Relaxed structures from a DFT study of Zn on Ge's site in free-standing monolayer GeSe (puckered)

They can include metastable forms and reference structures, such as a clean host or a free molecule. Learned potentials proposed many of the starting structures, and made any amorphous part.

A slab (Ge49Se50Zn, charge -2), relaxed in rev-vdW-DF2:
100
Lattice="19.7983 0 0 0 21.4263 0 0 0 19" pbc="T T F"
Se 1.823 2.359 7.816
Se 6.048 7.013 7.817
Se 9.906 2.502 8.037
Se 13.84 2.529 8.034
Se 17.736 2.464 8.025
Ge 0.005 4.134 7.993
Se 13.858 6.848 7.989
Se 9.909 6.856 7.966
Se 17.817 6.857 8.018
Ge 3.931 8.532 8.041
Ge 11.871 8.593 8.025
Ge 7.972 8.714 7.968
Se 17.857 11.101 8.034
Se 1.971 11.151 8.032
Se 5.924 11.155 7.991
Se 9.934 11.23 7.996
Se 13.878 11.177 8.002
Se 5.924 15.443 8.041
Se 9.895 15.408 8.032
Se 13.884 15.436 8.044
Se 1.973 15.454 8.047
Ge 11.855 0.011 8.139
Ge 0.15 0.258 8.134
Ge 7.849 4.234 8.105
Ge 11.86 4.284 8.077
Ge 15.828 4.276 8.074
Ge 15.862 8.616 8.064
Ge 0.01 12.889 8.102
Ge 3.946 12.9 8.093
Ge 7.923 12.926 8.082
Ge 15.879 12.884 8.083
Ge 11.91 12.977 8.106
Se 17.833 15.471 8.054
Ge 3.953 17.213 8.137
Ge 7.915 17.184 8.141
Ge 11.912 17.161 8.137
Ge 19.789 17.238 8.138
Se 13.808 19.647 8.075
Se 17.758 19.632 8.058
Se 2.004 19.743 8.05
Se 5.968 19.669 8.058
Se 9.878 19.687 8.074
Ge 15.845 21.37 8.131
Ge 3.985 0.042 8.167
Ge 7.913 0.042 8.187
Ge 0.139 8.454 8.153
Ge 15.901 17.271 8.158
Se 5.901 2.54 8.256
Se 2.073 6.636 8.253
Ge 4.181 4.523 8.846
Ge 5.725 6.21 10.234
Zn 2.071 1.977 10.268
Ge 13.85 2.157 10.549
Se 19.62 4.606 10.542
Ge 17.79 6.436 10.526
Ge 9.845 6.496 10.483
Ge 13.831 6.467 10.5
Se 3.996 8.947 10.545
Se 7.93 8.987 10.491
Se 11.872 9.01 10.537
Ge 2.038 10.686 10.542
Ge 5.94 10.71 10.5
Ge 17.85 10.711 10.545
Ge 9.87 10.757 10.502
Ge 13.848 10.759 10.506
Ge 9.902 15.025 10.543
Ge 13.89 15.045 10.543
Se 15.803 0.367 10.647
Ge 17.809 2.134 10.559
Ge 9.884 2.172 10.554
Se 11.848 4.714 10.578
Se 15.797 4.703 10.579
Se 7.888 4.755 10.562
Se 0.023 8.96 10.634
Se 15.823 8.994 10.576
Se 0 13.28 10.614
Se 3.947 13.277 10.611
Se 7.9 13.274 10.605
Se 11.892 13.285 10.625
Se 15.867 13.271 10.599
Ge 1.972 15.041 10.553
Ge 5.931 15.028 10.551
Ge 17.824 15.042 10.559
Ge 5.935 19.325 10.574
Ge 9.887 19.275 10.587
Ge 13.845 19.283 10.587
Ge 17.81 19.348 10.55
Ge 1.976 19.364 10.561
Se 3.989 0.319 10.695
Se 7.957 0.354 10.708
Se 11.864 0.416 10.652
Se 0.068 0.521 10.694
Ge 5.926 2.103 10.745
Se 7.915 17.522 10.657
Se 11.866 17.507 10.66
Se 0.001 17.583 10.652
Se 3.95 17.573 10.653
Se 15.832 17.55 10.692
Ge 1.876 6.114 10.8
Se 3.253 3.908 11.184
